Relaxed structures: P63/mmc AuSn(10-11) on F-43m CdTe(100)

3 cells of AuSn(10-11) on 4 of CdTe(100), with [01-1-1] along [01-1]; the film is strained by +0.4% and −3.0% in the plane and +2.0% along its normal. The learned potential PET-MAD placed the film on the substrate, for up to three pairs of terminations. DFT then relaxed up to 6 Å on each side of the interface, with the rest of the substrate held and the rest of the film rigid, and the same atoms of each slab alone.

The interface (24 Au, 28 Cd, 24 Sn and 28 Te atoms), relaxed in r2SCAN+rVV10:
104
Lattice="0 9.2304 0 -9.2304 0 0 0 0 46.08" pbc="T T F"
Cd -6.926 2.304 6.547
Cd -2.311 6.919 6.547
Te -4.296 2.308 6.579
Te -0.323 2.311 6.583
Te -8.912 6.923 6.579
Te -4.938 6.926 6.583
Cd -4.615 0.003 8.263
Cd 0 0.001 8.259
Cd -4.615 4.616 8.259
Cd 0 4.618 8.263
Te -6.925 0.015 9.91
Te -6.922 4.602 9.909
Te -2.309 4.63 9.91
Te -2.307 9.217 9.909
Cd -6.923 2.308 11.535
Cd -2.308 2.308 11.535
Cd -6.923 6.923 11.535
Cd -2.308 6.923 11.535
Te -4.615 2.308 13.166
Te 0 2.308 13.166
Te -4.615 6.923 13.166
Te 0 6.923 13.166
Cd -4.615 0 14.798
Cd 0 0 14.798
Cd -4.615 4.615 14.798
Cd 0 4.615 14.798
Te -6.923 0 16.43
Te -2.308 0 16.43
Te -6.923 4.615 16.43
Te -2.308 4.615 16.43
Cd -6.923 2.308 18.062
Cd -2.308 2.308 18.062
Cd -6.923 6.923 18.062
Cd -2.308 6.923 18.062
Te -4.615 2.308 19.693
Te 0 2.308 19.693
Te -4.615 6.923 19.693
Te 0 6.923 19.693
Cd -4.615 0 21.325
Cd 0 0 21.325
Cd -4.615 4.615 21.325
Cd 0 4.615 21.325
Te -2.294 4.601 22.897
Te -2.309 9.181 22.918
Te -6.928 4.533 22.981
Te -6.906 9.193 22.98
Cd -2.41 2.287 24.46
Cd -2.28 6.873 24.534
Cd -6.853 6.845 24.594
Cd -6.964 2.236 24.667
Te -4.586 2.273 26.218
Te -0.178 2.323 26.206
Te -4.498 6.59 26.231
Te -9.156 7.302 26.152
Cd -3.617 9.055 27.334
Cd -0.664 4.863 27.381
Au -3.642 4.323 27.868
Au -7.3 7.204 28.346
Au -1.104 0.957 28.396
Sn -5.655 8.877 29.673
Sn -8.566 2.673 29.789
Sn -6.011 5.208 29.84
Sn -2.421 5.796 29.752
Sn -3.036 2.424 29.861
Au -5.748 2.488 30.045
Au -8.844 5.452 29.987
Au -2.766 8.682 29.958
Sn -9.163 8.281 30.134
Au -4.427 6.958 31.395
Au -1.338 3.831 31.53
Au -7.404 0.738 31.559
Sn -8.799 5.575 32.831
Sn -2.659 8.662 32.808
Sn -5.711 2.504 32.885
Au -6.015 5.262 32.903
Au -2.896 2.219 33.096
Au -9.089 8.384 33.078
Sn -0.08 1.975 33.25
Sn -3.217 5.06 33.287
Sn -6.258 8.05 33.291
Au -4.538 0.63 34.642
Au -7.615 3.707 34.642
Au -1.461 6.784 34.642
Sn -2.824 2.34 36.054
Sn -5.901 5.417 36.054
Sn -8.977 8.493 36.054
Au -0.006 2.081 36.251
Au -3.083 5.158 36.251
Au -6.16 8.235 36.251
Sn -6.439 1.803 36.42
Sn -0.285 4.88 36.42
Sn -3.362 7.957 36.42
Au -1.657 0.435 37.843
Au -4.734 3.511 37.843
Au -7.811 6.588 37.843
Sn -9.168 2.129 39.221
Sn -3.015 5.206 39.221
Sn -6.091 8.283 39.221
Au -6.505 1.714 39.263
Au -0.351 4.791 39.263
Au -3.428 7.867 39.263
Sn -3.639 1.521 39.604
Sn -6.715 4.597 39.604
Sn -0.562 7.674 39.604

The strained slab of P63/mmc AuSn(10-11) alone (24 Au and 24 Sn atoms), relaxed in r2SCAN+rVV10:
48
Lattice="0 9.2304 0 -9.2304 0 0 0 0 24" pbc="T T F"
Au -0.997 1.006 6.525
Au -4.075 4.082 6.527
Au -7.15 7.159 6.525
Sn -8.478 2.756 7.372
Sn -2.324 5.833 7.373
Sn -5.401 8.909 7.373
Au -5.787 2.37 7.867
Au -8.863 5.447 7.867
Au -2.709 8.523 7.867
Sn -3.022 2.057 7.986
Sn -6.1 5.134 7.987
Sn -9.175 8.211 7.985
Au -7.446 0.709 9.299
Au -1.291 3.785 9.298
Au -4.37 6.864 9.298
Sn -5.709 2.448 10.732
Sn -8.785 5.524 10.732
Sn -2.632 8.602 10.732
Au -2.882 2.198 10.933
Au -5.957 5.273 10.933
Au -9.035 8.35 10.932
Sn -0.049 1.953 11.078
Sn -3.124 5.031 11.076
Sn -6.202 8.106 11.078
Au -4.498 0.584 12.51
Au -7.575 3.661 12.51
Au -1.421 6.737 12.51
Sn -2.784 2.293 13.922
Sn -5.861 5.37 13.922
Sn -8.937 8.447 13.922
Au -9.197 2.034 14.119
Au -3.043 5.111 14.119
Au -6.12 8.188 14.119
Sn -6.399 1.756 14.288
Sn -0.246 4.833 14.288
Sn -3.322 7.91 14.288
Au -1.617 0.388 15.711
Au -4.694 3.465 15.711
Au -7.771 6.542 15.711
Au -6.465 1.667 17.131
Sn -9.128 2.083 17.088
Au -0.311 4.744 17.131
Sn -2.975 5.159 17.088
Au -3.388 7.821 17.131
Sn -6.052 8.236 17.088
Sn -3.599 1.474 17.471
Sn -6.676 4.551 17.471
Sn -0.522 7.628 17.471

The interface (24 Au, 28 Cd, 24 Sn and 28 Te atoms), relaxed in r2SCAN+rVV10:
104
Lattice="0 9.2304 0 -9.2304 0 0 0 0 48" pbc="T T F"
Te -0.024 2.299 6.634
Te -4.64 6.915 6.634
Cd -9.229 0.595 8.704
Cd -9.217 4.02 8.695
Cd -4.614 5.21 8.704
Cd -4.602 8.635 8.695
Te -6.919 0.006 10.219
Te -2.306 0.007 10.23
Te -6.921 4.622 10.23
Te -2.304 4.622 10.219
Cd -6.899 2.311 11.874
Cd -2.329 2.32 11.876
Cd -6.945 6.935 11.876
Cd -2.283 6.926 11.874
Te -4.615 2.308 13.496
Te 0 2.308 13.496
Te -4.615 6.923 13.496
Te 0 6.923 13.496
Cd -4.615 0 15.128
Cd 0 0 15.128
Cd -4.615 4.615 15.128
Cd 0 4.615 15.128
Te -6.923 0 16.76
Te -2.308 0 16.76
Te -6.923 4.615 16.76
Te -2.308 4.615 16.76
Cd -6.923 2.308 18.391
Cd -2.308 2.308 18.391
Cd -6.923 6.923 18.391
Cd -2.308 6.923 18.391
Te -4.615 2.308 20.023
Te 0 2.308 20.023
Te -4.615 6.923 20.023
Te 0 6.923 20.023
Cd -4.615 0 21.655
Cd 0 0 21.655
Cd -4.615 4.615 21.655
Cd 0 4.615 21.655
Te -6.923 0 23.287
Te -2.308 0 23.287
Te -6.923 4.615 23.287
Te -2.308 4.615 23.287
Cd -6.987 2.286 24.898
Cd -2.29 2.336 24.863
Cd -6.942 6.948 24.919
Cd -2.231 6.891 24.964
Te -4.614 2.308 26.43
Te -0.047 2.249 26.519
Te -9.171 6.886 26.648
Te -4.618 6.888 26.57
Cd -4.549 0.03 28.111
Cd -8.308 4.44 28.161
Cd -4.748 4.576 28.157
Cd -0.853 9.142 28.289
Te -7.305 0.628 29.144
Te -1.942 4.249 29.279
Au -6.398 3.38 29.939
Au -0.09 6.281 30.098
Au -2.826 0.023 30.154
Sn -7.506 7.866 31.306
Sn -1.275 1.877 31.426
Sn -4.488 4.837 31.438
Sn -4.863 1.337 31.665
Au -4.671 7.734 31.714
Au -7.668 1.668 31.825
Sn -8.057 4.433 31.959
Au -1.623 4.723 32.046
Sn -1.861 7.463 31.968
Au -3.224 2.871 33.272
Au -6.253 6.074 33.298
Au -9.2 9.038 33.26
Sn -7.547 1.66 34.605
Sn -4.5 7.76 34.631
Sn -1.441 4.721 34.727
Au -4.737 1.291 34.89
Au -7.813 4.444 34.934
Au -1.687 7.564 34.916
Sn -1.9 1.111 35.081
Sn -5.03 4.122 35.112
Sn -8.128 7.227 35.174
Au -0.236 2.846 36.47
Au -3.313 5.922 36.47
Au -6.39 8.999 36.47
Sn -4.675 1.478 37.882
Sn -7.752 4.555 37.882
Sn -1.599 7.632 37.882
Au -1.858 1.219 38.079
Au -4.935 4.296 38.079
Au -8.012 7.373 38.079
Sn -8.291 0.941 38.248
Sn -2.137 4.018 38.248
Sn -5.214 7.095 38.248
Au -6.586 2.65 39.671
Au -0.432 5.726 39.671
Au -3.509 8.803 39.671
Sn -1.79 1.268 41.048
Sn -4.866 4.344 41.048
Sn -7.943 7.421 41.048
Au -8.357 0.852 41.09
Au -2.203 3.929 41.09
Au -5.28 7.006 41.09
Sn -5.49 0.659 41.431
Sn -8.567 3.736 41.431
Sn -2.414 6.813 41.431

The interface (24 Au, 28 Cd, 24 Sn and 28 Te atoms), relaxed in r2SCAN+rVV10:
104
Lattice="0 9.2304 0 -9.2304 0 0 0 0 48" pbc="T T F"
Cd -6.926 2.304 7.276
Te -4.296 2.308 7.308
Te -0.323 2.311 7.312
Te -8.912 6.923 7.308
Te -4.938 6.926 7.312
Cd -2.311 6.919 7.276
Cd -4.615 0.003 8.992
Cd 0 0.001 8.988
Cd -4.615 4.616 8.988
Cd 0 4.618 8.992
Te -6.925 0.015 10.638
Te -6.922 4.602 10.638
Te -2.309 4.63 10.638
Te -2.307 9.217 10.638
Cd -6.923 2.308 12.263
Cd -2.308 2.308 12.263
Cd -6.923 6.923 12.263
Cd -2.308 6.923 12.263
Te -4.615 2.308 13.895
Te 0 2.308 13.895
Te -4.615 6.923 13.895
Te 0 6.923 13.895
Cd -4.615 0 15.527
Cd 0 0 15.527
Cd -4.615 4.615 15.527
Cd 0 4.615 15.527
Te -6.923 0 17.159
Te -2.308 0 17.159
Te -6.923 4.615 17.159
Te -2.308 4.615 17.159
Cd -6.923 2.308 18.79
Cd -2.308 2.308 18.79
Cd -6.923 6.923 18.79
Cd -2.308 6.923 18.79
Te -4.615 2.308 20.422
Te 0 2.308 20.422
Te -4.615 6.923 20.422
Te 0 6.923 20.422
Cd -4.615 0 22.054
Cd 0 0 22.054
Cd -4.615 4.615 22.054
Cd 0 4.615 22.054
Te -2.317 0.017 23.659
Te -2.293 4.582 23.674
Te -6.933 4.658 23.683
Te -6.919 9.221 23.665
Cd -2.355 6.926 25.228
Cd -6.988 2.318 25.251
Cd -2.317 2.289 25.344
Cd -6.925 6.953 25.355
Te -9.219 2.081 26.947
Te -4.689 2.433 26.894
Te -4.592 6.721 26.925
Te -0.038 7.218 26.957
Cd -0.66 4.655 27.771
Cd -3.956 9.2 28.114
Sn -4.818 4.439 29.397
Sn -2.013 1.396 29.792
Sn -8.04 7.754 29.798
Au -8.42 1.36 30.067
Au -2.134 4.342 30.084
Au -5.219 7.781 30.207
Sn -5.763 1.217 30.341
Sn -2.57 7.032 30.425
Sn -8.694 3.986 30.512
Au -6.743 5.672 31.292
Au -3.796 2.631 31.616
Au -0.747 8.739 31.566
Sn -8.292 1.274 33
Sn -2.079 4.361 32.972
Sn -5.233 7.374 32.989
Au -5.478 1.023 33.222
Sn -5.679 3.897 33.306
Au -8.468 4.145 33.279
Au -2.374 7.164 33.271
Sn -2.643 0.733 33.389
Sn -8.748 6.908 33.351
Au -0.915 2.461 34.796
Au -3.992 5.538 34.796
Au -7.069 8.614 34.796
Sn -5.339 1.113 36.15
Sn -8.415 4.189 36.15
Sn -2.262 7.266 36.15
Au -2.529 0.844 36.388
Au -5.606 3.921 36.388
Au -8.683 6.997 36.388
Sn -8.961 0.566 36.577
Sn -2.808 3.643 36.577
Sn -5.884 6.72 36.577
Au -7.249 2.284 37.957
Au -1.096 5.361 37.957
Au -4.173 8.438 37.957
Sn -2.413 0.956 39.267
Sn -5.49 4.032 39.267
Sn -8.567 7.109 39.267
Au -8.867 0.653 39.527
Au -2.714 3.73 39.527
Au -5.791 6.807 39.527
Sn -6.168 0.278 39.854
Sn -0.015 3.355 39.854
Sn -3.091 6.432 39.854
Au -4.446 2.003 40.789
Au -7.523 5.079 40.789
Au -1.369 8.156 40.789

The strained slab of P63/mmc AuSn(10-11) alone (24 Au and 24 Sn atoms), relaxed in r2SCAN+rVV10:
48
Lattice="0 9.2304 0 -9.2304 0 0 0 0 24" pbc="T T F"
Sn -1.808 1.522 6.47
Sn -4.885 4.598 6.47
Sn -7.961 7.676 6.47
Sn -5.531 0.847 6.948
Au -8.167 1.288 6.935
Sn -8.608 3.923 6.949
Au -2.013 4.364 6.935
Au -5.091 7.441 6.935
Sn -2.456 7 6.95
Au -3.833 2.591 8.206
Au -6.909 5.667 8.206
Au -0.756 8.744 8.204
Sn -8.306 1.214 9.72
Sn -2.151 4.292 9.721
Sn -5.228 7.368 9.721
Au -5.464 0.964 9.858
Au -8.541 4.042 9.859
Au -2.387 7.119 9.86
Sn -2.618 0.731 10.008
Sn -5.695 3.808 10.008
Sn -8.771 6.885 10.008
Au -0.937 2.445 11.484
Au -4.014 5.521 11.484
Au -7.091 8.598 11.484
Sn -5.361 1.096 12.838
Sn -8.437 4.173 12.838
Sn -2.284 7.25 12.838
Au -2.551 0.828 13.076
Au -5.628 3.905 13.076
Au -8.705 6.981 13.076
Sn -8.983 0.55 13.265
Sn -2.83 3.627 13.265
Sn -5.906 6.703 13.265
Au -7.271 2.268 14.646
Au -1.118 5.345 14.646
Au -4.194 8.422 14.646
Sn -2.435 0.939 15.955
Sn -5.512 4.016 15.955
Sn -8.589 7.093 15.955
Au -8.889 0.637 16.216
Au -2.736 3.714 16.216
Au -5.813 6.791 16.216
Sn -6.19 0.262 16.542
Sn -0.036 3.339 16.542
Sn -3.113 6.416 16.542
Au -4.468 1.986 17.478
Au -7.545 5.063 17.478
Au -1.391 8.14 17.478
